Relaxed structures: CsAuZnSe2

In CsAuZnSe2, a fraction x of the Se atoms was replaced by Te. Every composition used one cell of 10 atoms with 4 of these sites, and the atoms and the lattice relaxed.

CsAuZnSe2 (Cmme), relaxed in HSE06 (our DFT code):
{"group": "Cmme", "cell": {"a": 6.42, "b": 13.997, "c": 6.696}, "sites": [["Au", "4d", 0, 0, 0.5], ["Cs", "4g", 0, 0.25, 0.7377], ["Se", "8m", 0, 0.0991, 0.2], ["Zn", "4a", 0.25, 0, 0]]}

CsAuZnSe2 (Cmme), relaxed in BEEF-vdW (VASP):
{"group": "Cmme", "cell": {"a": 6.547, "b": 14.068, "c": 6.826}, "sites": [["Au", "4d", 0, 0, 0.5], ["Cs", "4g", 0, 0.25, 0.7312], ["Se", "8m", 0, 0.0996, 0.1989], ["Zn", "4a", 0.25, 0, 0]]}

CsAuZnSe2 (Cmme), relaxed in rev-vdW-DF2 (CP2K):
{"group": "Cmme", "cell": {"a": 6.355, "b": 13.645, "c": 6.723}, "sites": [["Au", "4d", 0, 0, 0.5], ["Cs", "4g", 0, 0.25, 0.7272], ["Se", "8m", 0, 0.1043, 0.2004], ["Zn", "4a", 0.25, 0, 0]]}

Cs2Au2Zn2TeSe3 (Cm), relaxed in PBEsol (our DFT code):
{"group": "Cm", "cell": {"a": 13.716, "b": 6.288, "c": 6.819, "beta": 91.73}, "sites": [["Au", "2a", 0.0029, 0, 0.5064], ["Au", "2a", 0.0037, 0.5, 0.4828], ["Cs", "2a", 0.2365, 0.5, 0.7386], ["Cs", "2a", 0.2494, 0, 0.2635], ["Se", "2a", 0.1014, 0, 0.8095], ["Se", "2a", 0.1062, 0.5, 0.1969], ["Se", "2a", 0.4031, 0.5, 0.2057], ["Te", "2a", 0.3927, 0, 0.7808], ["Zn", "4b", 0.002, 0.2442, 0.0079]]}

Cs2Au2Zn2TeSe3 (Cm), relaxed in r2SCAN (our DFT code):
{"group": "Cm", "cell": {"a": 14.04, "b": 6.422, "c": 6.836, "beta": 91.16}, "sites": [["Au", "2a", 0.003, 0, 0.5066], ["Au", "2a", 0.003, 0.5, 0.4831], ["Cs", "2a", 0.2385, 0.5, 0.7327], ["Cs", "2a", 0.2479, 0, 0.2675], ["Se", "2a", 0.0991, 0, 0.8094], ["Se", "2a", 0.1034, 0.5, 0.1939], ["Se", "2a", 0.4058, 0.5, 0.206], ["Te", "2a", 0.3949, 0, 0.785], ["Zn", "4b", 0.0022, 0.2442, 0.0079]]}

Cs2Au2Zn2TeSe3 (Cm), relaxed in BEEF-vdW (VASP):
{"group": "Cm", "cell": {"a": 14.269, "b": 6.644, "c": 6.965, "beta": 91.05}, "sites": [["Au", "2a", 0.0029, 0, 0.5071], ["Au", "2a", 0.0033, 0.5, 0.4836], ["Cs", "2a", 0.2409, 0.5, 0.7324], ["Cs", "2a", 0.2475, 0, 0.2682], ["Se", "2a", 0.0983, 0, 0.8104], ["Se", "2a", 0.1023, 0.5, 0.192], ["Se", "2a", 0.4064, 0.5, 0.2058], ["Te", "2a", 0.3954, 0, 0.7857], ["Zn", "4b", 0.0015, 0.2443, 0.0074]]}

Cs2Au2Zn2TeSe3 (Cm), relaxed in r2SCAN+D4 (our DFT code):
{"group": "Cm", "cell": {"a": 13.925, "b": 6.374, "c": 6.789, "beta": 90.75}, "sites": [["Au", "2a", 0.0025, 0, 0.507], ["Au", "2a", 0.0032, 0.5, 0.4832], ["Cs", "2a", 0.2393, 0.5, 0.7277], ["Cs", "2a", 0.2475, 0, 0.2699], ["Se", "2a", 0.1006, 0, 0.8084], ["Se", "2a", 0.1055, 0.5, 0.1927], ["Se", "2a", 0.4036, 0.5, 0.2074], ["Te", "2a", 0.3934, 0, 0.7868], ["Zn", "4b", 0.0022, 0.2443, 0.0085]]}

CsAuZnTeSe (C2/m), relaxed in PBEsol (our DFT code):
{"group": "C2/m", "cell": {"a": 14.028, "b": 6.33, "c": 7.003, "beta": 95.43}, "sites": [["Au", "2c", 0, 0, 0.5], ["Au", "2d", 0, 0.5, 0.5], ["Cs", "4i", 0.2333, 0.5, 0.7539], ["Se", "4i", 0.0949, 0, 0.81], ["Te", "4i", 0.1097, 0.5, 0.2229], ["Zn", "4g", 0, 0.2372, 0]]}

CsAuZnTeSe (C2/m), relaxed in r2SCAN (our DFT code):
{"group": "C2/m", "cell": {"a": 14.289, "b": 6.503, "c": 7.006, "beta": 94.13}, "sites": [["Au", "2c", 0, 0, 0.5], ["Au", "2d", 0, 0.5, 0.5], ["Cs", "4i", 0.2378, 0.5, 0.7452], ["Se", "4i", 0.0926, 0, 0.808], ["Te", "4i", 0.1074, 0.5, 0.2163], ["Zn", "4g", 0, 0.2371, 0]]}

CsAuZnTeSe (C2/m), relaxed in BEEF-vdW (VASP):
{"group": "C2/m", "cell": {"a": 14.441, "b": 6.762, "c": 7.096, "beta": 92.78}, "sites": [["Au", "2c", 0, 0, 0.5], ["Au", "2d", 0, 0.5, 0.5], ["Cs", "4i", 0.2435, 0.5, 0.736], ["Se", "4i", 0.0927, 0, 0.8054], ["Te", "4i", 0.1073, 0.5, 0.2096], ["Zn", "4g", 0, 0.2374, 0]]}

CsAuZnTeSe (C2/m), relaxed in r2SCAN+D4 (our DFT code):
{"group": "C2/m", "cell": {"a": 14.139, "b": 6.462, "c": 6.954, "beta": 93.28}, "sites": [["Au", "2c", 0, 0, 0.5], ["Au", "2d", 0, 0.5, 0.5], ["Cs", "4i", 0.2395, 0.5, 0.7394], ["Se", "4i", 0.0946, 0, 0.8056], ["Te", "4i", 0.1092, 0.5, 0.213], ["Zn", "4g", 0, 0.2372, 0]]}

CsAuZnTeSe (C2/m), relaxed in rev-vdW-DF2 (CP2K):
{"group": "C2/m", "cell": {"a": 14.003, "b": 6.548, "c": 7.006, "beta": 91.88}, "sites": [["Au", "2c", 0, 0, 0.5], ["Au", "2d", 0, 0.5, 0.5], ["Cs", "4i", 0.2425, 0.5, 0.73], ["Se", "4i", 0.0974, 0, 0.8003], ["Te", "4i", 0.1122, 0.5, 0.2069], ["Zn", "4g", 0, 0.2366, 0]]}

Cs2Au2Zn2Te3Se (Cm), relaxed in PBEsol (our DFT code):
{"group": "Cm", "cell": {"a": 14.099, "b": 6.445, "c": 7.073, "beta": 93.0}, "sites": [["Au", "2a", 0.4947, 0.5, 0.4839], ["Au", "2a", 0.4998, 0, 0.5068], ["Cs", "2a", 0.2473, 0.5, 0.7398], ["Cs", "2a", 0.2645, 0, 0.2636], ["Se", "2a", 0.3993, 0.5, 0.1864], ["Te", "2a", 0.1006, 0, 0.7922], ["Te", "2a", 0.1063, 0.5, 0.2207], ["Te", "2a", 0.3916, 0, 0.7911], ["Zn", "4b", 0.498, 0.2579, 0.0078]]}

Cs2Au2Zn2Te3Se (Cm), relaxed in r2SCAN (our DFT code):
{"group": "Cm", "cell": {"a": 14.402, "b": 6.613, "c": 7.09, "beta": 91.89}, "sites": [["Au", "2a", 0.4955, 0.5, 0.4833], ["Au", "2a", 0.4991, 0, 0.5061], ["Cs", "2a", 0.2496, 0.5, 0.7378], ["Cs", "2a", 0.2608, 0, 0.2698], ["Se", "2a", 0.4026, 0.5, 0.1874], ["Te", "2a", 0.0985, 0, 0.7894], ["Te", "2a", 0.1038, 0.5, 0.2154], ["Te", "2a", 0.3939, 0, 0.7966], ["Zn", "4b", 0.4981, 0.2574, 0.0071]]}

Cs2Au2Zn2Te3Se (Cm), relaxed in BEEF-vdW (VASP):
{"group": "Cm", "cell": {"a": 14.604, "b": 6.85, "c": 7.204, "beta": 91.28}, "sites": [["Au", "2a", 0.4959, 0.5, 0.4836], ["Au", "2a", 0.499, 0, 0.5064], ["Cs", "2a", 0.2514, 0.5, 0.7342], ["Cs", "2a", 0.2573, 0, 0.2746], ["Se", "2a", 0.4035, 0.5, 0.1877], ["Te", "2a", 0.0986, 0, 0.7885], ["Te", "2a", 0.1034, 0.5, 0.2123], ["Te", "2a", 0.394, 0, 0.8002], ["Zn", "4b", 0.4984, 0.2568, 0.0063]]}

Cs2Au2Zn2Te3Se (Cm), relaxed in r2SCAN+D4 (our DFT code):
{"group": "Cm", "cell": {"a": 14.29, "b": 6.555, "c": 7.036, "beta": 91.14}, "sites": [["Au", "2a", 0.4952, 0.5, 0.4835], ["Au", "2a", 0.4993, 0, 0.506], ["Cs", "2a", 0.2509, 0.5, 0.7314], ["Cs", "2a", 0.2596, 0, 0.2748], ["Se", "2a", 0.4004, 0.5, 0.1898], ["Te", "2a", 0.1003, 0, 0.787], ["Te", "2a", 0.1059, 0.5, 0.2128], ["Te", "2a", 0.3923, 0, 0.7995], ["Zn", "4b", 0.4981, 0.2573, 0.0076]]}

CsAuZnTe2 (Cmme), relaxed in HSE06 (our DFT code):
{"group": "Cmme", "cell": {"a": 6.786, "b": 14.713, "c": 7.201}, "sites": [["Au", "4d", 0, 0, 0.5], ["Cs", "4g", 0, 0.25, 0.735], ["Te", "8m", 0, 0.1015, 0.2054], ["Zn", "4a", 0.25, 0, 0]]}

CsAuZnTe2 (Cmme), relaxed in BEEF-vdW (VASP):
{"group": "Cmme", "cell": {"a": 6.947, "b": 14.747, "c": 7.318}, "sites": [["Au", "4d", 0, 0, 0.5], ["Cs", "4g", 0, 0.25, 0.7263], ["Te", "8m", 0, 0.1023, 0.204], ["Zn", "4a", 0.25, 0, 0]]}

CsAuZnTe2 (Cmme), relaxed in rev-vdW-DF2 (CP2K):
{"group": "Cmme", "cell": {"a": 6.702, "b": 14.387, "c": 7.23}, "sites": [["Au", "4d", 0, 0, 0.5], ["Cs", "4g", 0, 0.25, 0.7226], ["Te", "8m", 0, 0.107, 0.2053], ["Zn", "4a", 0.25, 0, 0]]}
